Relaxed structures: Pnnm PtGe2(110) on I4/mmm Sr2TiO4(001)

3 cells of PtGe2(110) on 5 of Sr2TiO4(001), with [001] along [2-10]; the film is strained by +2.4% and −1.6% in the plane and +0.2% along its normal. The learned potential PET-MAD placed the film on the substrate, for up to three pairs of terminations. DFT then relaxed up to 6 Å on each side of the interface, with the rest of the substrate held and the rest of the film rigid, and the same atoms of each slab alone.

The interface (36 Ge, 60 O, 18 Pt, 30 Sr and 15 Ti atoms), relaxed in r2SCAN+rVV10:
159
Lattice="3.8813 7.7626 0 -7.7626 3.8813 0 0 0 43.2" pbc="T T F"
O -3.888 3.88 6.613
O -0.007 3.88 6.613
O -3.888 7.762 6.613
O -0.007 7.762 6.613
O 3.874 7.762 6.613
Sr -1.936 1.946 6.78
Sr -5.817 5.828 6.78
Sr -1.936 5.828 6.78
Sr 1.946 5.828 6.78
Sr -1.936 9.709 6.78
Ti 0.002 0.004 8.553
O -3.884 1.941 8.565
O -0.003 1.942 8.565
O -5.825 3.882 8.567
Ti -3.879 3.885 8.553
O -1.944 3.882 8.567
Ti 0.002 3.885 8.553
O 1.937 3.883 8.567
O -3.884 5.823 8.565
O -0.003 5.823 8.565
Ti -3.879 7.767 8.553
O -1.944 7.764 8.567
Ti 0.002 7.767 8.553
O 1.937 7.764 8.567
O -3.884 9.704 8.565
Sr -1.939 1.944 10.412
Sr -5.82 5.825 10.412
Sr -1.939 5.825 10.412
Sr 1.942 5.825 10.412
Sr -1.939 9.706 10.412
O -3.886 3.882 10.566
O -0.005 3.882 10.566
O -3.886 7.764 10.566
O -0.005 7.763 10.566
O 3.876 7.763 10.566
O -1.941 1.941 12.879
O -5.822 5.822 12.879
O -1.941 5.822 12.879
O 1.941 5.822 12.879
O -1.941 9.703 12.879
Sr 0 0 13.038
Sr -3.881 3.881 13.038
Sr 0 3.881 13.038
Sr -3.881 7.763 13.038
Sr 0 7.763 13.038
O -3.881 1.941 14.869
Ti -1.941 1.941 14.869
O 0 1.941 14.869
O -5.822 3.881 14.869
O -1.941 3.881 14.869
O 1.941 3.881 14.869
Ti -5.822 5.822 14.869
O -3.881 5.822 14.869
Ti -1.941 5.822 14.869
O 0 5.822 14.869
Ti 1.941 5.822 14.869
O -1.941 7.763 14.869
O 1.941 7.763 14.869
O -3.881 9.703 14.869
Ti -1.941 9.703 14.869
Sr 0 0 16.7
Sr -3.881 3.881 16.7
Sr 0 3.881 16.7
Sr -3.881 7.763 16.7
Sr 0 7.763 16.7
O -1.941 1.941 16.858
O -5.822 5.822 16.858
O -1.941 5.822 16.858
O 1.941 5.822 16.858
O -1.941 9.703 16.858
O -0.039 3.837 19.115
O -7.675 3.892 19.149
O -3.829 7.772 19.145
O -3.982 3.841 19.234
O 0.002 7.833 19.191
Sr -1.956 1.999 19.331
Sr -1.938 5.837 19.337
Sr 1.917 5.76 19.328
Sr -5.781 5.889 19.331
Sr -1.949 9.626 19.348
Ti -0.003 0.024 20.973
Ti -3.91 3.857 21.142
O -1.976 3.869 21.129
O 1.939 3.88 21.057
O 0.01 5.831 21.079
Ti 0.002 7.782 21.147
O 1.984 7.794 21.137
O 0.01 1.912 21.174
Ti 0.022 3.864 21.165
O -3.884 5.799 21.212
Ti -3.881 7.758 21.234
O -1.918 7.756 21.225
O -3.889 9.761 21.184
O -0.017 9.705 21.267
O -5.857 3.905 21.376
Sr -1.864 5.745 22.896
O 0.022 3.896 23.01
Sr 1.89 5.786 23.02
O -4.013 7.838 23.041
Sr -1.876 1.939 23.065
Sr -5.768 5.89 23.178
O 0.188 7.598 23.153
Sr -2.304 9.872 23.207
O -3.752 3.871 23.314
O 3.714 7.841 23.637
Ge -0.492 8.141 24.88
Ge -3.668 3.688 25.227
Ge -0.394 0.297 25.531
Ge -2.37 6.284 25.734
Ge 0.765 2.939 26.148
Ge 2.085 5.465 26.167
Pt -2.676 1.472 26.334
Pt -5.738 4.557 26.597
Pt -3.336 9.897 26.728
Pt -1.461 3.981 26.764
Pt 0.035 6.62 26.842
Pt -4.512 7.185 26.848
Ge -4.778 2.394 27.546
Ge -2.177 7.848 27.733
Ge -3.559 5.027 27.804
Ge -1.385 2.286 28.609
Ge 1.304 7.679 28.634
Ge -0.11 4.955 28.672
Ge -6.868 5.106 28.887
Ge -5.642 7.725 29.012
Ge -4.311 10.354 28.989
Ge -4.715 2.435 30.063
Ge -3.446 5.022 30.226
Ge -2.141 7.624 30.163
Pt -2.343 2.863 30.924
Pt -6.87 3.509 30.924
Pt -1.049 5.451 30.924
Pt -5.576 6.097 30.924
Pt 0.245 8.038 30.924
Pt -4.282 8.684 30.924
Ge -1.254 0.701 31.708
Ge 0.04 3.289 31.708
Ge 1.334 5.876 31.708
Ge -5.54 4.46 32.889
Ge -4.246 7.047 32.889
Ge -2.953 9.635 32.889
Ge -3.328 3.354 33.194
Ge -2.034 5.941 33.194
Ge -0.74 8.529 33.194
Ge -1.155 0.644 34.195
Ge 0.139 3.232 34.195
Ge 1.433 5.82 34.195
Pt -3.311 1.732 35.117
Pt -2.017 4.319 35.117
Pt -6.585 4.978 35.109
Pt -0.724 6.907 35.117
Pt -5.292 7.566 35.109
Pt -3.998 10.153 35.109
Ge -5.454 2.799 35.836
Ge -4.16 5.386 35.836
Ge -2.866 7.974 35.836
Ge -1.051 2.209 36.563
Ge 0.243 4.797 36.563
Ge 1.537 7.384 36.563

The strained slab of Pnnm PtGe2(110) alone (36 Ge and 18 Pt atoms), relaxed in r2SCAN+rVV10:
54
Lattice="3.8813 7.7626 0 -7.7626 3.8813 0 0 0 25.6" pbc="T T F"
Ge -3.643 3.526 7.225
Ge -2.35 6.114 7.225
Ge -1.056 8.701 7.225
Ge -0.534 0.354 7.873
Ge 0.76 2.941 7.873
Ge 2.053 5.529 7.873
Pt -2.692 1.433 8.612
Pt -1.398 4.02 8.612
Pt -5.849 4.628 8.605
Pt -0.104 6.608 8.612
Pt -4.555 7.216 8.605
Pt -3.262 9.803 8.605
Ge -4.835 2.504 9.551
Ge -3.541 5.092 9.551
Ge -2.248 7.679 9.551
Ge -1.363 2.386 10.541
Ge -0.069 4.973 10.541
Ge 1.224 7.561 10.541
Ge -6.903 5.155 10.846
Ge -5.609 7.743 10.846
Ge -4.316 10.33 10.846
Ge -4.732 2.452 12.024
Ge -3.438 5.04 12.024
Ge -2.144 7.627 12.024
Pt -2.344 2.876 12.804
Pt -6.871 3.522 12.805
Pt -1.05 5.463 12.804
Pt -5.577 6.109 12.805
Pt 0.244 8.051 12.804
Pt -4.283 8.697 12.805
Ge -1.255 0.714 13.589
Ge 0.039 3.301 13.589
Ge 1.333 5.889 13.589
Ge -5.541 4.472 14.77
Ge -4.247 7.06 14.77
Ge -2.954 9.648 14.77
Ge -3.329 3.366 15.075
Ge -2.035 5.954 15.075
Ge -0.741 8.541 15.075
Ge -1.155 0.657 16.075
Ge 0.138 3.245 16.075
Ge 1.432 5.832 16.075
Pt -3.312 1.744 16.998
Pt -2.018 4.332 16.998
Pt -6.586 4.991 16.99
Pt -0.725 6.92 16.998
Pt -5.292 7.578 16.99
Pt -3.999 10.166 16.99
Ge -5.455 2.812 17.716
Ge -4.161 5.399 17.716
Ge -2.867 7.987 17.716
Ge -1.052 2.222 18.444
Ge 0.242 4.809 18.444
Ge 1.536 7.397 18.444
